Relaxed structures: Fm-3m ThSe(100) on 6H SiC(10-10)

5 cells of ThSe(100) on 2 of SiC(10-10), with [001] along [1-210]; the film is strained by +3.8% and +1.8% in the plane and −0.9% along its normal. The learned potential PET-MAD placed the film on the substrate, for up to three pairs of terminations. DFT then relaxed up to 6 Å on each side of the interface, with the rest of the substrate held and the rest of the film rigid, and the same atoms of each slab alone.

The interface (84 C, 20 Se, 84 Si and 20 Th atoms), relaxed in r2SCAN+rVV10:
208
Lattice="-6.1485 0 0 -3.0743 -15.0858 0 0 0 43.2" pbc="T T F"
C -7.684 -13.273 6.707
C -4.61 -13.273 6.707
Si -7.686 -14.983 6.778
Si -4.612 -14.983 6.778
Si -6.148 -12.534 7.35
Si -3.074 -12.534 7.35
C -6.148 -0.744 7.361
C -3.074 -0.744 7.361
Si -6.15 -2.596 7.458
Si -3.076 -2.596 7.458
C -6.151 -10.738 7.583
C -3.076 -10.738 7.583
Si -7.688 -9.983 8.196
Si -4.613 -9.983 8.196
C -4.612 -3.194 8.329
C -1.538 -3.194 8.329
C -7.689 -8.182 8.451
C -4.614 -8.182 8.451
Si -4.614 -5.052 8.47
Si -1.54 -5.052 8.47
Si -6.148 -15.056 9.242
Si -3.073 -15.056 9.242
C -6.147 -13.207 9.231
C -3.073 -13.207 9.231
Si -6.151 -7.586 9.168
Si -3.077 -7.586 9.168
C -6.151 -5.668 9.242
C -3.077 -5.668 9.242
Si -7.684 -12.552 10.087
Si -4.61 -12.552 10.087
C -7.685 -10.683 10.112
C -4.611 -10.683 10.112
Si -4.612 -2.52 10.128
Si -1.538 -2.52 10.128
C -4.611 -0.653 10.084
C -1.536 -0.653 10.084
Si -6.149 -10.056 10.971
Si -3.074 -10.056 10.971
C -6.149 -8.164 11.016
C -3.075 -8.164 11.016
Si -6.15 -5.039 11.036
Si -3.076 -5.039 11.036
C -6.149 -3.154 10.989
C -3.075 -3.154 10.989
Si -7.685 -15.067 11.887
Si -4.611 -15.067 11.887
C -7.685 -13.194 11.883
C -4.611 -13.194 11.883
Si -7.687 -7.566 11.876
Si -4.612 -7.566 11.876
C -4.613 -5.655 11.885
C -1.539 -5.655 11.885
Si -6.149 -12.566 12.769
Si -3.074 -12.566 12.769
C -6.148 -10.681 12.769
C -3.074 -10.681 12.769
Si -6.148 -2.512 12.769
Si -3.074 -2.512 12.769
C -6.148 -0.627 12.769
C -3.074 -0.627 12.769
Si -7.686 -10.055 13.656
Si -4.611 -10.055 13.656
C -7.686 -8.17 13.656
C -4.611 -8.17 13.656
Si -4.611 -5.024 13.656
Si -1.537 -5.024 13.656
C -4.611 -3.138 13.656
C -1.537 -3.138 13.656
Si -6.148 -15.082 14.544
Si -3.074 -15.082 14.544
C -6.149 -13.191 14.544
C -3.074 -13.191 14.544
Si -6.148 -7.539 14.544
Si -3.074 -7.539 14.544
C -6.148 -5.648 14.544
C -3.074 -5.648 14.544
Si -7.686 -12.566 15.431
Si -4.611 -12.566 15.431
C -7.686 -10.681 15.431
C -4.611 -10.681 15.431
Si -4.611 -2.512 15.431
Si -1.537 -2.512 15.431
C -4.611 -0.627 15.431
C -1.537 -0.627 15.431
Si -6.148 -10.055 16.319
Si -3.074 -10.055 16.319
C -6.148 -8.17 16.319
C -3.074 -8.17 16.319
Si -6.148 -5.024 16.319
Si -3.074 -5.024 16.319
C -6.148 -3.138 16.319
C -3.074 -3.138 16.319
Si -7.686 -15.082 17.206
Si -4.611 -15.082 17.206
C -7.686 -13.191 17.206
C -4.611 -13.191 17.206
Si -4.611 -7.539 17.206
Si -1.537 -7.539 17.206
C -4.611 -5.648 17.206
C -1.537 -5.648 17.206
Si -6.149 -12.566 18.093
Si -3.074 -12.566 18.093
C -6.148 -10.681 18.093
C -3.074 -10.681 18.093
Si -6.148 -2.512 18.093
Si -3.074 -2.512 18.093
C -6.148 -0.627 18.093
C -3.074 -0.627 18.093
Si -7.686 -10.055 18.981
Si -4.611 -10.055 18.981
C -7.686 -8.17 18.981
C -4.611 -8.17 18.981
Si -4.611 -5.024 18.981
Si -1.537 -5.024 18.981
C -4.611 -3.138 18.981
C -1.537 -3.138 18.981
Si -9.212 -15.076 19.88
Si -6.158 -15.072 19.878
C -6.144 -13.183 19.881
C -3.078 -13.188 19.88
Si -6.149 -7.537 19.861
Si -3.074 -7.538 19.862
C -6.151 -5.649 19.862
C -3.072 -5.649 19.862
C -4.612 -10.677 20.746
Si -4.612 -2.49 20.749
C -1.538 -0.631 20.738
Si -7.687 -12.575 20.779
Si -4.61 -12.561 20.798
C -7.685 -10.684 20.751
Si -1.536 -2.509 20.755
C -4.609 -0.613 20.795
Si -6.148 -10.066 21.632
Si -3.075 -10.068 21.632
C -6.153 -8.171 21.637
C -3.07 -8.174 21.637
Si -6.16 -5.013 21.627
Si -3.064 -5.012 21.627
C -6.14 -3.137 21.629
C -3.083 -3.134 21.627
Si -4.609 -15.068 22.491
C -7.686 -13.198 22.539
Si -4.611 -7.558 22.494
Si -1.537 -7.522 22.514
C -4.611 -5.675 22.479
C -1.538 -5.621 22.542
Si -7.684 -15.071 22.634
C -4.611 -13.197 22.601
C -6.143 -10.677 23.383
C -3.08 -10.677 23.384
Si -6.122 -2.508 23.41
Si -3.099 -2.508 23.41
Si -6.187 -12.593 23.538
Si -3.035 -12.592 23.538
C -6.172 -0.631 23.462
C -3.047 -0.63 23.461
Si -4.613 -5.067 24.213
Si -7.686 -10.115 24.313
Si -4.611 -10.116 24.305
C -7.684 -8.171 24.288
C -4.61 -8.166 24.318
Si -1.538 -4.874 24.314
C -4.611 -3.171 24.311
C -1.537 -3.017 24.302
Si -6.148 -7.47 25.104
Si -3.072 -7.47 25.104
C -6.163 -5.559 25.207
C -3.062 -5.559 25.209
Th -1.536 -0.749 25.327
Th -7.683 -12.334 26.331
Th -4.605 -3.642 26.667
Th -4.604 -9.258 27.142
Se -4.607 -0.492 27.238
Th -1.541 -6.3 27.256
Se -4.596 -12.361 27.404
Se -1.528 -3.202 27.508
Se -7.674 -9.594 27.556
Se -4.627 -6.351 27.778
Th -4.596 -12.464 30.331
Se -7.686 -12.448 30.31
Se -4.615 -9.443 30.341
Se -4.633 -3.38 30.304
Th -4.628 -0.382 30.271
Th -7.695 -9.382 30.391
Se -1.433 -6.381 30.389
Th -1.567 -3.375 30.398
Se -1.56 -0.371 30.372
Th -4.481 -6.414 30.513
Se -4.644 -12.52 33.237
Se -7.718 -9.502 33.237
Se -4.644 -6.485 33.237
Se -1.57 -3.468 33.237
Se -4.644 -0.451 33.237
Th -7.718 -12.52 33.529
Th -4.644 -9.503 33.529
Th -1.569 -6.486 33.529
Th -4.644 -3.469 33.529
Th -1.57 -0.451 33.529
Th -4.643 -12.628 36.045
Th -7.718 -9.611 36.045
Th -4.643 -6.593 36.045
Th -1.569 -3.576 36.045
Th -4.643 -0.559 36.045
Se -7.719 -12.63 36.582
Se -4.645 -9.613 36.582
Se -1.571 -6.596 36.582
Se -4.645 -3.578 36.582
Se -1.571 -0.561 36.582

The strained slab of Fm-3m ThSe(100) alone (20 Se and 20 Th atoms), relaxed in r2SCAN+rVV10:
40
Lattice="-6.1485 0 0 -3.0743 -15.0858 0 0 0 23.04" pbc="T T F"
Se -4.267 -12.534 6.824
Se -7.423 -9.514 6.819
Se -4.245 -6.507 6.801
Se -1.198 -3.477 6.799
Se -4.372 -0.464 6.823
Th -7.306 -12.532 7.358
Th -4.385 -9.512 7.356
Th -7.298 -6.495 7.36
Th -4.25 -3.489 7.36
Th -1.331 -0.474 7.357
Th -4.448 -12.485 9.898
Th -7.273 -9.468 9.895
Th -4.423 -6.46 9.881
Th -1.371 -3.425 9.882
Th -4.209 -0.419 9.897
Se -7.522 -12.482 10.21
Se -4.2 -9.469 10.21
Se -1.353 -6.449 10.216
Se -4.451 -3.427 10.217
Se -1.137 -0.408 10.21
Se -4.345 -12.484 12.878
Se -7.419 -9.467 12.878
Se -4.345 -6.45 12.878
Se -1.271 -3.433 12.878
Se -4.345 -0.415 12.878
Th -7.419 -12.485 13.17
Th -4.345 -9.467 13.17
Th -7.419 -6.45 13.17
Th -4.345 -3.433 13.17
Th -1.271 -0.416 13.17
Th -4.345 -12.592 15.686
Th -7.419 -9.575 15.686
Th -4.344 -6.558 15.686
Th -1.27 -3.541 15.686
Th -4.345 -0.524 15.686
Se -7.42 -12.595 16.223
Se -4.346 -9.577 16.223
Se -7.42 -6.56 16.223
Se -4.346 -3.543 16.223
Se -1.272 -0.526 16.223

The interface (84 C, 20 Se, 84 Si and 20 Th atoms), relaxed in r2SCAN+rVV10:
208
Lattice="-6.1485 0 0 -3.0743 -15.0858 0 0 0 43.2" pbc="T T F"
Si -7.685 -10.041 6.946
Si -4.61 -10.041 6.946
C -4.612 -3.165 6.968
C -1.537 -3.165 6.968
C -7.689 -8.257 7.085
C -4.615 -8.257 7.085
Si -4.616 -4.886 7.214
Si -1.542 -4.886 7.214
Si -6.152 -7.607 7.768
Si -3.078 -7.607 7.768
C -6.153 -5.708 7.801
C -3.079 -5.708 7.801
C -6.148 -13.239 7.98
C -3.074 -13.239 7.98
Si -6.15 -14.954 8.106
Si -3.076 -14.954 8.106
Si -7.685 -12.57 8.68
Si -4.611 -12.57 8.68
C -7.684 -10.707 8.748
C -4.61 -10.707 8.748
Si -4.612 -2.55 8.677
Si -1.538 -2.55 8.677
C -4.612 -0.673 8.707
C -1.538 -0.673 8.707
Si -6.147 -10.055 9.613
Si -3.073 -10.055 9.613
C -6.15 -8.174 9.625
C -3.076 -8.174 9.625
Si -6.15 -5.021 9.64
Si -3.076 -5.021 9.64
C -6.149 -3.142 9.618
C -3.075 -3.142 9.618
Si -7.686 -15.053 10.537
Si -4.612 -15.053 10.537
C -7.686 -13.183 10.527
C -4.612 -13.183 10.527
Si -7.688 -7.559 10.495
Si -4.613 -7.559 10.495
C -4.612 -5.658 10.498
C -1.538 -5.658 10.498
Si -6.149 -12.563 11.39
Si -3.075 -12.563 11.39
C -6.148 -10.677 11.397
C -3.074 -10.677 11.397
Si -6.149 -2.519 11.388
Si -3.075 -2.519 11.388
C -6.149 -0.635 11.387
C -3.075 -0.635 11.387
Si -7.686 -10.055 12.28
Si -4.611 -10.055 12.28
C -7.686 -8.17 12.28
C -4.611 -8.17 12.28
Si -4.611 -5.024 12.28
Si -1.537 -5.024 12.28
C -4.611 -3.138 12.28
C -1.537 -3.138 12.28
Si -6.148 -15.082 13.168
Si -3.074 -15.082 13.168
C -6.149 -13.191 13.168
C -3.074 -13.191 13.168
Si -6.148 -7.539 13.168
Si -3.074 -7.539 13.168
C -6.148 -5.648 13.168
C -3.074 -5.648 13.168
Si -7.686 -12.566 14.055
Si -4.611 -12.566 14.055
C -7.686 -10.681 14.055
C -4.611 -10.681 14.055
Si -4.611 -2.512 14.055
Si -1.537 -2.512 14.055
C -4.611 -0.627 14.055
C -1.537 -0.627 14.055
Si -6.148 -10.055 14.943
Si -3.074 -10.055 14.943
C -6.148 -8.17 14.943
C -3.074 -8.17 14.943
Si -6.148 -5.024 14.943
Si -3.074 -5.024 14.943
C -6.148 -3.138 14.943
C -3.074 -3.138 14.943
Si -7.686 -15.082 15.83
Si -4.611 -15.082 15.83
C -7.686 -13.191 15.83
C -4.611 -13.191 15.83
Si -4.611 -7.539 15.83
Si -1.537 -7.539 15.83
C -4.611 -5.648 15.83
C -1.537 -5.648 15.83
Si -6.149 -12.566 16.718
Si -3.074 -12.566 16.718
C -6.148 -10.681 16.718
C -3.074 -10.681 16.718
Si -6.148 -2.512 16.718
Si -3.074 -2.512 16.718
C -6.148 -0.627 16.718
C -3.074 -0.627 16.718
Si -7.686 -10.055 17.605
Si -4.611 -10.055 17.605
C -7.686 -8.17 17.605
C -4.611 -8.17 17.605
Si -4.611 -5.024 17.605
Si -1.537 -5.024 17.605
C -4.611 -3.138 17.605
C -1.537 -3.138 17.605
Si -6.148 -15.082 18.492
Si -3.074 -15.082 18.492
C -6.149 -13.191 18.492
C -3.074 -13.191 18.492
Si -6.148 -7.539 18.492
Si -3.074 -7.539 18.492
C -6.148 -5.648 18.492
C -3.074 -5.648 18.492
Si -7.686 -12.566 19.38
Si -4.611 -12.566 19.38
C -7.686 -10.681 19.38
C -4.611 -10.681 19.38
Si -4.611 -2.512 19.38
Si -1.537 -2.512 19.38
C -4.611 -0.627 19.38
C -1.537 -0.627 19.38
Si -6.149 -10.046 20.234
C -6.148 -3.139 20.233
Si -3.075 -10.062 20.313
C -6.145 -8.161 20.279
C -3.075 -8.177 20.297
Si -6.146 -5.026 20.264
Si -3.073 -5.026 20.272
C -3.074 -3.141 20.255
Si -7.679 -15.079 21.158
Si -4.614 -15.079 21.159
C -7.698 -13.188 21.164
C -4.596 -13.188 21.163
Si -4.605 -7.521 21.169
Si -1.541 -7.521 21.163
C -4.617 -5.641 21.164
C -1.527 -5.64 21.161
Si -6.147 -12.566 22.012
C -6.147 -10.677 21.953
Si -6.147 -2.524 21.975
Si -3.073 -2.521 22.015
C -6.146 -0.626 22.044
Si -3.073 -12.554 22.088
C -3.073 -0.65 22.054
C -3.074 -10.666 22.179
C -4.618 -3.151 22.849
C -1.528 -3.15 22.849
Si -7.59 -10.046 22.977
Si -4.707 -10.046 22.981
C -7.685 -8.16 22.989
C -4.611 -8.161 22.997
Si -4.558 -5.026 22.976
Si -1.585 -5.026 22.973
Si -6.148 -7.393 23.576
C -6.149 -13.308 23.739
C -3.07 -5.661 23.789
Si -6.146 -0.066 23.828
Si -3.072 -0.053 23.85
C -3.074 -13.157 23.914
C -6.146 -5.611 23.865
Si -3.071 -7.5 23.986
C -6.945 -10.695 24.604
C -5.356 -10.696 24.609
Si -4.92 -2.537 24.571
Si -1.226 -2.537 24.57
Si -7.56 -12.513 24.652
Si -4.738 -12.515 24.654
C -4.621 -0.649 24.803
C -1.524 -0.648 24.805
Th -6.148 -4.777 26.2
Th -3.08 -14.064 26.55
Th -3.075 -1.717 26.666
Th -6.156 -10.945 26.838
Se -6.092 -7.777 26.903
Th -3.011 -7.882 27.113
Se -3.088 -10.939 27.209
Se -3.076 -4.797 27.179
Se -6.149 -13.993 27.404
Se -6.146 -1.968 27.425
Se -3.059 -13.965 30.012
Th -6.275 -7.932 29.995
Se -6.134 -4.916 30.04
Se -3.045 -1.947 30.041
Se -6.149 -10.964 30.123
Th -3.064 -10.898 30.107
Th -3.054 -5.047 30.086
Th -6.132 -13.971 30.2
Se -3.203 -7.974 30.224
Th -6.115 -1.9 30.228
Se -6.209 -14.081 32.983
Se -3.134 -11.064 32.983
Se -6.209 -8.047 32.983
Se -3.134 -5.03 32.983
Se -6.209 -2.013 32.983
Th -3.134 -14.082 33.276
Th -6.208 -11.065 33.276
Th -3.134 -8.047 33.276
Th -6.208 -5.03 33.276
Th -3.134 -2.013 33.276
Th -6.208 -14.189 35.792
Th -3.134 -11.172 35.792
Th -6.208 -8.155 35.792
Th -3.134 -5.138 35.792
Th -6.208 -2.121 35.792
Se -3.135 -14.191 36.329
Se -6.21 -11.174 36.329
Se -3.135 -8.157 36.329
Se -6.21 -5.14 36.329
Se -3.135 -2.123 36.329
